Relaxed surfaces of UPaAs4 (Pmma)

Miller indices refer to the conventional cell with roughly a = 5.7 Å, b = 5.7 Å, c = 8.2 Å. A slab's termination, or an adsorbate's site, needn't be the most stable one. Unless it was free, the lattice is the bulk crystal's, which may come from another functional.

A (001) slab (16 As, 4 Pa and 4 U atoms), relaxed in RPBE:
24
Lattice="8.0437 0 0 -0.0133 8.0437 0 0 0 21.39" pbc="T T F"
As 0.995 0.996 7.644
As 5.018 0.998 7.641
As 0.989 5.019 7.641
As 5.01 5.018 7.644
U 3.002 3.007 8.421
Pa 7.026 3.009 8.415
Pa 2.998 7.031 8.415
U 7.018 7.029 8.421
As 3.016 0.988 10.695
As 7.018 1.008 10.695
As 0.983 3.018 10.695
As 5.025 2.998 10.695
As 2.99 5.03 10.695
As 7.031 5.01 10.695
As 0.996 7.02 10.695
As 4.998 7.04 10.695
U 0.997 0.998 12.969
Pa 5.017 0.997 12.975
Pa 0.988 5.018 12.975
U 5.012 5.02 12.969
As 3.004 3.009 13.746
As 7.025 3.008 13.749
As 2.996 7.03 13.749
As 7.02 7.031 13.746

A (001) slab with H added as an adsorbate (16 As, 1 H, 4 Pa and 4 U atoms), relaxed in RPBE with the first 16 atoms held:
25
Lattice="8.0437 0 0 -0.0133 8.0437 0 0 0 21.39" pbc="T T F"
As 0.995 0.996 6.394
As 5.018 0.998 6.391
As 0.989 5.019 6.391
As 5.01 5.018 6.394
U 3.002 3.007 7.171
Pa 7.026 3.009 7.165
Pa 2.998 7.031 7.165
U 7.018 7.029 7.171
As 3.016 0.988 9.445
As 7.018 1.008 9.445
As 0.983 3.018 9.445
As 5.025 2.998 9.445
As 2.99 5.03 9.445
As 7.031 5.01 9.445
As 0.996 7.02 9.445
As 4.998 7.04 9.445
U 1.028 1.03 11.71
Pa 4.974 1.04 11.71
Pa 1.032 4.975 11.71
U 4.978 4.986 11.709
As 3.003 3.008 12.548
As 7.025 3.008 12.509
As 2.997 7.03 12.509
As 7.018 7.03 12.622
H 7.018 7.03 14.16

A (001) slab with CO added as an adsorbate (16 As, 1 C, 1 O, 4 Pa and 4 U atoms), relaxed in RPBE with the first 16 atoms held:
26
Lattice="8.0437 0 0 -0.0133 8.0437 0 0 0 21.39" pbc="T T F"
As 0.995 0.996 6.394
As 5.018 0.998 6.391
As 0.989 5.019 6.391
As 5.01 5.018 6.394
U 3.002 3.007 7.171
Pa 7.026 3.009 7.165
Pa 2.998 7.031 7.165
U 7.018 7.029 7.171
As 3.016 0.988 9.445
As 7.018 1.008 9.445
As 0.983 3.018 9.445
As 5.025 2.998 9.445
As 2.99 5.03 9.445
As 7.031 5.01 9.445
As 0.996 7.02 9.445
As 4.998 7.04 9.445
U 0.996 0.998 11.722
Pa 5.018 0.997 11.734
U 5.011 5.019 11.722
Pa 0.989 5.02 11.786
As 3.011 3.002 12.52
As 7.019 3.002 12.525
As 3.004 7.037 12.524
As 7.012 7.037 12.52
C 1.008 5.037 14.395
O 1.016 5.045 15.542

A (001) slab with CO added as an adsorbate (16 As, 1 C, 1 O, 4 Pa and 4 U atoms, net moment 7.5 μB), relaxed in RPBE with the first 16 atoms held:
26
Lattice="8.0437 0 0 -0.0133 8.0437 0 0 0 21.39" pbc="T T F"
As 0.995 0.996 6.394
As 5.018 0.998 6.391
As 0.989 5.019 6.391
As 5.01 5.018 6.394
U 3.002 3.007 7.171
Pa 7.026 3.009 7.165
Pa 2.998 7.031 7.165
U 7.018 7.029 7.171
As 3.016 0.988 9.445
As 7.018 1.008 9.445
As 0.983 3.018 9.445
As 5.025 2.998 9.445
As 2.99 5.03 9.445
As 7.031 5.01 9.445
As 0.996 7.02 9.445
As 4.998 7.04 9.445
U 0.996 0.997 11.731
Pa 5.017 0.997 11.724
Pa 0.989 5.019 11.724
U 5.011 5.019 11.789
As 2.999 3.004 12.501
As 7.029 3.005 12.508
As 2.994 7.033 12.509
As 7.023 7.034 12.501
C 5.019 5.012 14.329
O 5.023 5.009 15.478
